Relaxed point defects in ScCu4P2 (P42/mnm)

Each is one defect in a periodic cell, named by the atoms that it adds and removes. Nearby atoms may have rearranged, and its site needn't be the most stable one. Unless it was free, the lattice is the bulk crystal's, which may come from another functional.

One interstitial He atom (Cu16HeP8Sc4), relaxed in r2SCAN with the lattice free:
29
Lattice="0 0 -7.4552 -7.1146 -0.0881 18.6379 0.0881 7.1146 -18.6379" pbc="T T T"
Cu -0.51 4.72 -16.739
Cu -2.276 6.486 -16.738
P -1.994 5.001 -14.91
Cu -0.51 4.72 -13.081
Cu -2.276 6.486 -13.083
Cu -1.092 2.968 -11.183
P -1.82 5.177 -11.183
Cu -4.031 5.91 -11.183
Cu -1.127 2.887 -7.455
Cu -4.107 5.869 -7.455
Sc -3.497 3.497 -5.711
P -1.482 1.482 -5.554
P -5.513 5.513 -5.554
He -3.505 3.505 -3.728
Sc -7.011 7.011 -3.728
P -1.482 1.482 -1.902
P -5.513 5.513 -1.901
Sc -3.497 3.497 -1.744
Cu -2.887 1.127 0
Cu -5.869 4.107 0
Sc -7.011 7.011 0
Cu -2.968 1.092 3.728
P -5.177 1.82 3.728
Cu -5.91 4.031 3.728
Cu -4.72 0.51 5.626
Cu -6.486 2.276 5.627
P -5.001 1.994 7.455
Cu -4.72 0.51 9.284
Cu -6.486 2.276 9.283
